Relaxed surfaces of KWO3 (Cmcm)

Miller indices refer to the conventional cell with roughly a = 3.9 Å, b = 18.0 Å, c = 3.8 Å. A slab's termination, or an adsorbate's site, needn't be the most stable one. Unless it was free, the lattice is the bulk crystal's, which may come from another functional.

A (010) slab (4 K, 12 O and 4 W atoms), relaxed in r2SCAN:
20
Lattice="3.8264 0 0 0 4.0072 0 0 0 30.7646" pbc="T T F"
K 0 1.002 7.79
O 1.913 3.005 7.975
W 1.913 3.005 9.802
O 1.913 1.002 9.861
O 0 3.005 9.916
O 0 1.002 11.966
O 1.913 3.005 12.021
W 1.913 1.002 12.08
O 1.913 1.002 13.911
K 0 3.005 14.115
K 1.913 1.002 16.65
O 0 3.005 16.854
O 0 1.002 18.744
W 0 3.005 18.685
O 1.913 3.005 18.798
O 1.913 1.002 20.849
O 0 3.005 20.903
W 0 1.002 20.963
O 0 1.002 22.79
K 1.913 3.005 22.975
